Relaxed surfaces of Zn3Mo3Ti4O20 (P2/c)

Miller indices refer to the conventional cell with roughly a = 4.6 Å, b = 28.2 Å, c = 4.9 Å, beta = 90.0°. A slab's termination, or an adsorbate's site, needn't be the most stable one. Unless it was free, the lattice is the bulk crystal's, which may come from another functional.

A (010) slab (6 Mo, 40 O, 8 Ti and 6 Zn atoms), relaxed in r2SCAN with the first 40 atoms held:
60
Lattice="4.6209 0 0 -0.0028 4.8848 0 0 0 41.5179" pbc="T T F"
O 3.366 0.388 11.614
O 1.254 2.055 11.614
O 3.364 2.83 12.893
O 1.252 4.497 12.893
Ti 2.31 1.221 13.227
Ti -0.002 3.664 14.012
O 3.539 0.374 14.36
O 1.081 2.068 14.36
O 3.646 2.757 15.615
O 0.97 4.57 15.615
Mo -0.001 1.221 16.076
Zn 2.308 3.664 16.809
O 3.43 0.469 17.157
O 1.189 1.973 17.157
O 3.431 2.911 18.588
O 1.186 4.416 18.588
Zn 2.31 1.221 18.937
Mo -0.002 3.664 19.671
O 3.644 0.313 20.133
O 0.975 2.13 20.133
O 3.535 2.811 21.383
O 1.082 4.516 21.383
Ti -0.001 1.221 21.734
Ti 2.308 3.664 22.516
O 3.395 0.369 22.869
O 1.225 2.073 22.869
O 3.285 2.756 24.118
O 1.331 4.571 24.118
Mo 2.31 1.221 24.581
Zn -0.002 3.664 25.315
O 3.499 0.469 25.663
O 1.121 1.973 25.663
O 3.497 2.911 27.093
O 1.119 4.416 27.093
Zn -0.001 1.221 27.441
Mo 2.308 3.664 28.175
O 3.287 0.313 28.638
O 1.333 2.129 28.638
O 3.393 2.812 29.887
O 1.223 4.515 29.887
O 3.479 2.797 7.335
O 1.137 4.53 7.335
Zn 2.31 1.221 7.915
Mo -0.002 3.664 8.364
O 3.642 0.283 8.907
O 0.978 2.159 8.907
O 3.527 2.8 10.136
O 1.09 4.527 10.136
Ti -0.001 1.221 10.511
Ti 2.308 3.664 11.264
Ti 2.31 1.221 30.256
Ti -0.002 3.664 31.005
O 3.526 0.352 31.384
O 1.094 2.09 31.384
O 3.637 2.722 32.608
O 0.98 4.605 32.608
Mo -0.001 1.221 33.153
Zn 2.308 3.664 33.602
O 3.483 0.352 34.183
O 1.136 2.09 34.183
